Relaxed surfaces of MgSb2S4 (Cmc21)

Miller indices refer to the conventional cell with roughly a = 3.8 Å, b = 12.7 Å, c = 14.0 Å. A slab's termination, or an adsorbate's site, needn't be the most stable one. Unless it was free, the lattice is the bulk crystal's, which may come from another functional.

A (001) slab (2 Mg, 8 S and 4 Sb atoms), relaxed in r2SCAN+rVV10 with the first 4 atoms held:
14
Lattice="3.7945 0 0 1.8972 6.3271 0 0 0 26.1078" pbc="T T F"
Sb 3.794 2.236 11.281
S 1.897 3.861 11.931
S 3.794 0.576 14.177
Sb 3.794 5.256 14.721
S 1.897 5.715 7.103
Sb 1.897 0.993 7.693
S 3.794 3.102 8.981
Mg 1.897 4.782 9.506
S 1.897 0.187 10.004
S 1.897 3.219 16.041
Mg 3.794 1.481 16.566
S 3.794 6.087 17.034
Sb 1.897 4.021 18.35
S 3.794 2.408 18.951

A (010) slab (4 Mg, 16 S and 8 Sb atoms), relaxed in r2SCAN+rVV10:
28
Lattice="3.7945 0 0 0 14.0338 0 0 0 29.1155" pbc="T T F"
Sb 0 8.663 7.314
S 0 6.399 7.95
S 1.897 9.366 8.834
Mg 1.897 6.793 9.677
Sb 1.897 12.613 10.484
S 1.897 4.467 10.683
S 1.897 0.731 11.444
S 0 7.449 11.357
S 0 11.692 11.899
Sb 0 5.146 12.265
Mg 0 0.126 13.078
Sb 1.897 8.746 13.35
S 0 2.427 14.181
S 1.897 6.494 14.327
S 1.897 13.511 14.788
S 0 9.443 14.935
Sb 1.897 1.729 15.765
Mg 0 7.143 16.037
Sb 0 12.163 16.85
S 0 4.675 17.217
S 1.897 7.748 17.672
S 0 0.432 17.758
S 1.897 11.484 18.432
Sb 1.897 5.596 18.632
Mg 1.897 13.81 19.438
S 1.897 2.349 20.281
S 0 13.416 21.165
Sb 0 1.646 21.801

A (023) slab (6 Mg, 24 S and 12 Sb atoms), relaxed in r2SCAN+rVV10 with the first 19 atoms held:
42
Lattice="3.7945 0 0 1.8972 23.6058 0 0 0 27.7884" pbc="T T F"
S 3.794 7.863 11.463
S 1.897 11.84 11.61
S 3.794 15.134 11.672
S 1.897 18.085 12.555
S 1.897 1.459 12.661
S 3.794 21.284 12.659
Sb 3.794 3.152 13.105
S 1.897 5.522 13.292
Mg 3.794 7.202 13.933
Sb 1.897 16.007 13.883
Mg 3.794 19.116 14.015
Sb 1.897 22.284 14.075
S 1.897 8.9 14.49
Sb 3.794 11.303 14.683
S 1.897 12.95 15.225
S 3.794 16.928 15.372
S 1.897 20.222 15.433
S 3.794 23.173 16.316
S 3.794 6.546 16.423
Sb 3.794 1.243 7.323
S 1.897 2.886 7.639
S 3.794 13.086 8.756
S 1.897 16.332 8.864
S 3.794 0.429 9.537
Sb 3.794 11.13 10.067
Mg 1.897 14.152 10.137
Mg 1.897 2.039 10.185
Sb 3.794 17.214 10.343
S 3.794 3.82 10.732
Sb 1.897 6.203 10.951
S 3.794 2.782 16.415
Sb 1.897 8.234 16.853
S 3.794 10.578 17.028
Sb 3.794 21.101 17.65
Mg 1.897 12.321 17.679
Mg 3.794 0.548 17.878
Sb 1.897 3.575 17.896
S 3.794 13.881 18.432
S 1.897 21.981 19.137
S 1.897 1.657 19.26
S 1.897 11.291 20.151
Sb 3.794 12.909 20.582

A (011) slab (6 Mg, 24 S and 12 Sb atoms), relaxed in r2SCAN+rVV10 with the first 25 atoms held:
42
Lattice="3.7945 0 0 0 18.8964 0 0 0 30.6828" pbc="T T F"
S 1.897 5.807 11.928
S 1.897 15.193 11.859
Sb 0 8.123 12.595
S 0 18.307 12.598
Sb 1.897 12.892 12.747
S 0 3.115 13.353
S 1.897 9.63 13.453
Mg 0 15.913 13.495
Sb 1.897 4.686 14.125
Sb 1.897 0.109 14.185
S 0 13.498 14.389
S 0 6.972 14.779
S 1.897 16.714 15.105
Mg 1.897 8.491 15.742
S 0 0.534 16.558
S 0 10.044 16.627
S 1.897 3.647 17.297
Sb 1.897 12.36 17.294
Sb 0 17.129 17.446
S 1.897 7.352 18.052
Mg 1.897 1.253 18.194
S 0 13.867 18.152
Sb 0 8.923 18.824
Sb 0 4.346 18.884
S 1.897 17.735 19.088
S 0 11.144 7.047
Sb 0 8.941 7.878
S 1.897 14.291 7.864
Sb 1.897 3.836 8.102
Mg 1.897 11.872 8.632
S 0 5.409 8.694
S 1.897 9.272 9.533
Sb 0 14.837 9.496
S 1.897 2.676 10.143
S 0 12.523 10.334
Mg 0 4.177 11.071
S 1.897 11.175 19.451
S 0 2.18 19.836
Mg 0 12.761 20.431
S 1.897 14.14 21.477
S 0 11.263 22.655
Sb 1.897 12.767 23.393
